Relaxed structures from a DFT study of Ag at the coincidence interface of Cu(001) with TiN(001)

They can include metastable forms and reference structures, such as a clean host or a free molecule. Learned potentials proposed many of the starting structures, and made any amorphous part.

A slab (AgCu105N36Ti36), relaxed in r2SCAN with the first 31 atoms held:
178
Lattice="-7.5849 5.0566 0 -5.0566 -7.5849 0 0 0 35.75" pbc="T T F"
Ti -5.434 -5.484 12.796
N -3.381 -5.057 12.801
Ti -8.009 -3.838 12.8
Ti -3.754 -2.96 12.795
Ti -10.541 -2.147 12.797
Ti -6.322 -1.265 12.835
Ti -2.104 -0.383 12.797
N -0.001 -0.001 12.756
Ti -8.89 0.43 12.795
Ti -4.635 1.309 12.8
N -2.529 1.681 12.799
N -9.263 2.527 12.801
Ti -7.211 2.954 12.796
N -5.06 3.374 12.799
N -5.921 -3.395 12.881
N -8.451 -1.667 12.879
N -4.193 -0.863 12.879
N -6.724 0.865 12.881
Cu -6.232 -3.709 14.977
Cu -8.767 -1.352 14.977
Cu -3.877 -1.178 14.977
Cu -6.413 1.179 14.977
Cu -6.346 -6.317 15.24
Cu -1.272 -1.289 15.243
Cu -11.373 -1.241 15.243
Cu -6.299 3.787 15.24
Cu -8.835 -3.83 15.317
Cu -3.756 -3.778 15.316
Cu -8.888 1.248 15.316
Cu -3.809 1.3 15.317
Cu -6.322 -1.265 15.42
Ag -6.32 4.204 4.097
N -5.479 -5.477 6.498
N -8.005 -3.789 6.5
N -3.799 -2.949 6.51
N -6.318 -1.268 6.521
N -2.11 -0.427 6.498
N -8.85 0.42 6.509
N -4.638 1.258 6.5
Ti -7.587 -5.896 6.635
N -10.506 -2.061 6.574
N -7.195 2.901 6.574
Ti -5.06 3.367 6.563
Ti -7.584 5.053 6.555
Ti -5.9 -3.37 6.662
Ti -1.689 -2.533 6.65
Ti -8.427 -1.688 6.662
Ti -4.218 -0.838 6.662
Ti -10.951 -0.004 6.65
Ti -6.749 0.839 6.662
Ti -5.475 -5.494 8.648
N -5.903 -3.375 8.627
N -1.689 -2.529 8.608
Ti -10.544 -2.13 8.65
N -8.427 -1.688 8.631
N -4.215 -0.837 8.627
Ti -2.094 -0.418 8.649
N -10.956 -0.002 8.608
N -0.001 -0.002 8.575
N -6.745 0.839 8.631
N -2.529 1.686 8.597
Ti -7.156 2.963 8.65
N -5.059 3.368 8.586
Ti -8.023 -3.795 8.653
Ti -3.8 -2.945 8.662
Ti -6.319 -1.269 8.676
Ti -8.849 0.417 8.667
Ti -4.643 1.28 8.654
Ti -3.373 -5.06 10.709
Ti -5.904 -3.371 10.726
Ti -1.692 -2.526 10.709
Ti -8.424 -1.686 10.734
Ti -4.217 -0.843 10.728
Ti -0.002 0 10.714
Ti -6.74 0.837 10.733
Ti -2.528 1.685 10.703
Ti -5.06 3.369 10.714
N -5.477 -5.479 10.763
N -8.006 -3.792 10.774
N -3.797 -2.949 10.773
N -10.534 -2.11 10.767
N -6.322 -1.266 10.804
N -2.111 -0.418 10.764
N -8.849 0.419 10.776
N -4.638 1.262 10.774
N -7.169 2.947 10.767
Cu -7.554 -5.035 16.999
Cu -5.082 -5.043 16.962
Cu -7.584 -2.554 16.998
Cu -10.1 -2.506 16.962
Cu -5.034 -2.526 16.999
Cu -2.552 -2.497 17.001
Cu -10.094 -0.032 17.002
Cu -7.612 -0.003 16.998
Cu -5.062 0.024 17.001
Cu -2.545 -0.024 16.963
Cu -0.002 -0.001 16.989
Cu -7.564 2.513 16.961
Cu -5.091 2.505 17.001
Cu -6.325 -6.327 18.77
Cu -8.862 -3.797 18.777
Cu -6.313 -3.789 18.788
Cu -3.791 -3.805 18.776
Cu -11.385 -1.262 18.768
Cu -8.847 -1.276 18.787
Cu -6.324 -1.266 18.783
Cu -3.798 -1.255 18.79
Cu -1.26 -1.269 18.772
Cu -8.855 1.277 18.778
Cu -6.335 1.259 18.79
Cu -3.782 1.268 18.779
Cu -6.32 3.798 18.771
Cu -7.583 -5.054 20.573
Cu -5.06 -5.064 20.569
Cu -10.123 -2.524 20.568
Cu -7.59 -2.535 20.576
Cu -5.053 -2.533 20.573
Cu -2.534 -2.529 20.573
Cu -10.114 -0.004 20.569
Cu -7.597 -0.001 20.573
Cu -5.059 0.005 20.57
Cu -2.522 -0.003 20.57
Cu -0.001 0.001 20.568
Cu -7.585 2.535 20.573
Cu -5.061 2.528 20.57
Cu -6.325 -1.264 22.345
Cu -6.321 -6.322 22.363
Cu -8.857 -3.792 22.354
Cu -6.32 -3.794 22.359
Cu -3.794 -3.8 22.36
Cu -11.381 -1.264 22.364
Cu -8.855 -1.268 22.364
Cu -3.796 -1.264 22.355
Cu -1.264 -1.264 22.357
Cu -8.855 1.265 22.355
Cu -6.325 1.265 22.355
Cu -3.79 1.264 22.35
Cu -6.323 3.796 22.363
Cu -7.592 -5.053 24.145
Cu -7.583 -2.531 24.145
Cu -5.059 -2.525 24.142
Cu -2.53 -2.525 24.145
Cu -7.586 -0.002 24.142
Cu -5.061 0 24.141
Cu -2.533 -0.001 24.143
Cu -7.59 2.524 24.146
Cu -5.059 2.524 24.142
Cu -5.061 -5.055 24.155
Cu -10.115 -2.53 24.155
Cu -10.113 0.001 24.154
Cu -0.004 -0.002 24.156
Cu -6.326 -6.319 25.941
Cu -8.857 -3.789 25.945
Cu -6.319 -3.796 25.945
Cu -3.795 -3.792 25.942
Cu -11.381 -1.264 25.939
Cu -8.85 -1.267 25.943
Cu -6.322 -1.266 25.938
Cu -3.795 -1.262 25.938
Cu -1.263 -1.261 25.945
Cu -8.857 1.259 25.945
Cu -6.326 1.26 25.938
Cu -3.797 1.264 25.938
Cu -6.324 3.79 25.942
Cu -7.602 -5.055 27.675
Cu -5.088 -5.032 27.706
Cu -10.091 -2.553 27.706
Cu -7.574 -2.532 27.676
Cu -5.054 -2.518 27.675
Cu -2.529 -2.515 27.675
Cu -10.093 0.026 27.706
Cu -7.578 -0.005 27.675
Cu -5.06 0 27.673
Cu -2.542 0.003 27.676
Cu -0.028 -0.027 27.703
Cu -7.591 2.514 27.676
Cu -5.065 2.516 27.674
Cu -11.384 -1.265 29.24
